Relaxed point defects in Al2InAs3 (Cmc21)

Each is one defect in a periodic cell, named by the atoms that it adds and removes. Nearby atoms may have rearranged, and its site needn't be the most stable one. Unless it was free, the lattice is the bulk crystal's, which may come from another functional.

Si in place of one Al atom (Al15As24In8Si, charge -1), loosely relaxed in r2SCAN+rVV10:
48
Lattice="0 7.0837 -6.7218 0 7.0837 6.7218 12.2582 0 0" pbc="T T T"
As 3.98 5.933 -4.283
As 8.293 5.959 -4.284
As 2.169 9.515 -4.267
As 10.099 9.492 -4.264
As 0.018 5.77 -4.07
As 6.154 9.295 -4.125
Al 2.085 4.66 -3.363
In 6.137 4.731 -3.358
Al 10.186 4.704 -3.375
Al 4.101 8.196 -3.406
Al 8.208 8.229 -3.367
In 0.013 8.318 -3.325
As 8.307 1.145 -0.905
As 2.145 4.631 -0.887
As 10.102 4.674 -0.921
As 3.967 8.155 -0.936
As 8.291 8.192 -0.906
As 2.227 11.74 -0.888
As 10.109 11.76 -0.921
As 3.821 1.189 -0.848
As 0.035 1.268 -0.751
As 6.131 4.819 -0.723
As -0.001 8.493 -0.707
As 6.154 11.924 -0.736
In 6.056 2.245 -0.066
In 12.254 5.959 -0.054
Al 4.106 13.097 -0.056
Al 10.248 2.393 -0.005
Al 4.061 5.888 0.012
Al 8.196 5.909 -0.011
In 6.115 9.395 0
Al 2.124 9.476 -0.003
Al 10.158 9.502 0.001
In 0.047 12.908 0.015
Al 8.219 13.033 -0.032
Si 0.883 3.102 0.54
As 8.307 5.958 2.449
As 2.231 9.485 2.447
As 3.986 5.952 2.467
As 10.116 9.513 2.458
As 0.027 5.775 2.596
As 6.147 9.281 2.632
Al 10.214 4.694 3.329
In 0.053 8.302 3.333
Al 2.087 4.693 3.387
In 6.145 4.73 3.352
Al 8.229 8.233 3.363
Al 4.102 8.197 3.464

Si in place of one Al atom (Al31As48In16Si, charge +1), relaxed in r2SCAN+rVV10:
96
Lattice="12.2582 -7.0837 0 -12.2582 -7.0837 0 0 -7.0837 -13.4436" pbc="T T T"
Al -2.061 -18.847 -13.426
Al -8.231 -15.354 -13.424
In -0.034 -15.394 -13.421
Al 4.083 -15.356 -13.423
Al -4.072 -15.332 -13.441
Al 8.218 -15.329 -13.44
In -6.109 -11.82 -13.421
Al 2.079 -11.813 -13.44
In 0.024 -8.337 -13.424
As -10.106 -11.736 -11.054
As -3.971 -15.272 -10.985
As 3.979 -15.268 -10.978
As -2.164 -11.728 -10.989
As 2.16 -11.729 -10.984
As 10.091 -11.72 -10.978
As -3.968 -8.187 -10.983
As 3.967 -8.199 -10.978
As -0.009 -15.458 -10.801
As -6.123 -11.917 -10.801
As 6.13 -11.919 -10.816
As -0.001 -8.389 -10.802
Al -2.081 -16.53 -10.073
Al 2.072 -16.515 -10.112
Al -8.186 -13.009 -10.107
Al -4.049 -12.999 -10.081
Al 4.058 -12.986 -10.087
Al 8.194 -12.996 -10.084
In -0.005 -12.926 -10.077
Al -2.081 -9.458 -10.08
Al 2.072 -9.458 -10.077
In -6.123 -9.391 -10.062
In 6.135 -9.401 -10.069
In -0.029 -5.87 -10.085
As -2.165 -16.604 -7.618
As 2.162 -16.615 -7.649
As -8.299 -13.06 -7.644
As -3.969 -13.062 -7.624
As 3.971 -13.065 -7.63
As 8.287 -13.061 -7.626
As -2.16 -9.521 -7.621
As 2.159 -9.522 -7.623
As 0.002 -5.785 -7.455
As -0.003 -12.873 -7.447
As -6.129 -9.326 -7.434
As 6.126 -9.329 -7.438
In 0.003 -15.402 -6.726
Al -4.058 -15.337 -6.723
Al 4.051 -15.339 -6.73
In -6.132 -11.857 -6.723
In 6.126 -11.858 -6.71
Al -10.184 -11.798 -6.729
Al -2.074 -11.798 -6.723
Al 2.074 -11.802 -6.747
Al 10.181 -11.798 -6.727
Al -4.052 -8.252 -6.723
In 0.001 -8.315 -6.715
Al 4.05 -8.256 -6.728
As -2.158 -11.727 -4.258
As 2.159 -11.729 -4.287
As -8.294 -8.181 -4.26
As -3.969 -8.188 -4.264
As 3.96 -8.188 -4.259
As 8.291 -8.186 -4.264
As -2.163 -4.645 -4.265
As 2.162 -4.645 -4.271
As 0.002 -15.465 -4.084
As -6.132 -11.927 -4.085
As 6.119 -11.926 -4.069
As 0.005 -8.378 -4.074
Al -4.054 -12.994 -3.365
Al 4.033 -12.983 -3.374
In 0.012 -12.934 -3.392
Al -10.184 -9.455 -3.371
Al 2.07 -9.473 -3.378
Al 10.183 -9.451 -3.367
In -6.13 -9.398 -3.368
Al -2.075 -9.448 -3.368
In 6.13 -9.392 -3.372
Al -4.058 -5.912 -3.367
Al 4.052 -5.911 -3.363
In -0.001 -5.847 -3.362
As 2.155 -9.572 -0.873
As -2.176 -9.509 -0.907
As -3.98 -5.973 -0.905
As 3.966 -6.003 -0.903
As 8.323 -5.969 -0.904
As -8.333 -5.943 -0.868
As 2.162 -2.456 -0.911
As -2.146 -2.425 -0.904
As 0.056 -12.848 -0.715
As -6.15 -9.309 -0.734
As 6.146 -9.315 -0.737
As 0.004 -5.795 -0.728
Si 2.07 -11.797 -0.013
In 6.135 -4.768 -0.003
Al -2.072 -4.712 -0.002

Si in place of one Al atom (Al31As48In16Si, atomic moments summing to 0.4 μB), relaxed in r2SCAN+rVV10:
96
Lattice="12.2582 -7.0837 0 -12.2582 -7.0837 0 0 -7.0837 -13.4436" pbc="T T T"
Al -2.081 -18.873 -13.439
In -0.015 -15.426 -13.426
Al 4.083 -15.369 -13.429
Al -8.205 -15.339 -13.437
In -6.072 -11.854 -13.439
In 0.023 -8.325 -13.438
As -3.961 -15.276 -10.989
As 3.987 -15.272 -10.979
As -10.088 -11.723 -11.031
As -2.153 -11.731 -10.988
As 2.171 -11.734 -10.988
As 10.098 -11.73 -10.986
As -3.958 -8.19 -10.985
As 3.976 -8.194 -10.984
As 0.002 -15.466 -10.799
As -6.114 -11.925 -10.81
As 6.136 -11.924 -10.81
As 0.011 -8.388 -10.807
Al -2.071 -16.54 -10.079
Al 2.084 -16.52 -10.098
Al -8.184 -13.001 -10.106
Al -4.042 -13.002 -10.083
Al 4.069 -12.99 -10.083
Al 8.202 -12.998 -10.083
In 0.007 -12.933 -10.078
Al -2.068 -9.456 -10.083
Al 2.083 -9.461 -10.083
In -6.115 -9.4 -10.071
In 6.141 -9.404 -10.076
In -0.004 -5.862 -10.096
As -2.154 -16.611 -7.621
As 2.169 -16.609 -7.64
As -8.289 -13.065 -7.64
As -3.96 -13.068 -7.624
As 3.979 -13.067 -7.625
As 8.298 -13.067 -7.625
As -2.151 -9.52 -7.624
As 2.171 -9.532 -7.624
As 0.013 -5.787 -7.461
As 0.005 -12.871 -7.447
As -6.121 -9.332 -7.441
As 6.135 -9.323 -7.446
In 0.009 -15.401 -6.719
Al -4.047 -15.344 -6.723
Al 4.063 -15.344 -6.726
In -6.123 -11.863 -6.714
In 6.139 -11.854 -6.717
Al -10.175 -11.799 -6.732
Al -2.067 -11.8 -6.728
Al 2.083 -11.809 -6.727
Al 10.193 -11.806 -6.727
Al -4.047 -8.26 -6.723
In 0.014 -8.319 -6.716
Al 4.059 -8.261 -6.725
As -2.153 -11.729 -4.268
As 2.163 -11.75 -4.264
As -8.285 -8.19 -4.263
As -3.964 -8.197 -4.264
As 3.973 -8.205 -4.259
As 8.302 -8.193 -4.263
As -2.15 -4.652 -4.265
As 2.171 -4.654 -4.272
As 0.012 -15.475 -4.078
As -6.123 -11.934 -4.076
As 6.136 -11.934 -4.077
As 0.013 -8.39 -4.075
Al -4.037 -13.001 -3.36
Al 4.062 -12.996 -3.364
In -0.006 -12.946 -3.369
Al -10.171 -9.464 -3.366
Al -2.069 -9.455 -3.365
Al 2.082 -9.481 -3.363
Al 10.193 -9.458 -3.36
In -6.128 -9.401 -3.352
In 6.141 -9.405 -3.361
Al -4.044 -5.92 -3.365
In 0.012 -5.858 -3.356
Al 4.055 -5.925 -3.36
As 2.17 -9.568 -0.876
As -2.175 -9.525 -0.906
As -3.926 -5.983 -0.91
As 3.944 -6.023 -0.908
As 8.321 -5.978 -0.908
As -8.274 -5.942 -0.877
As -2.14 -2.439 -0.899
As 2.179 -2.447 -0.906
As -0.001 -12.849 -0.723
As -6.142 -9.317 -0.724
As 6.156 -9.33 -0.727
As 0.023 -5.815 -0.724
Si 2.072 -11.825 -0.02
Al -4.064 -8.254 -0.006
Al 8.227 -8.251 -0.003
In 6.124 -4.793 -0.017
Al -2.042 -4.724 -0.003
Al 2.086 -4.731 -0.004
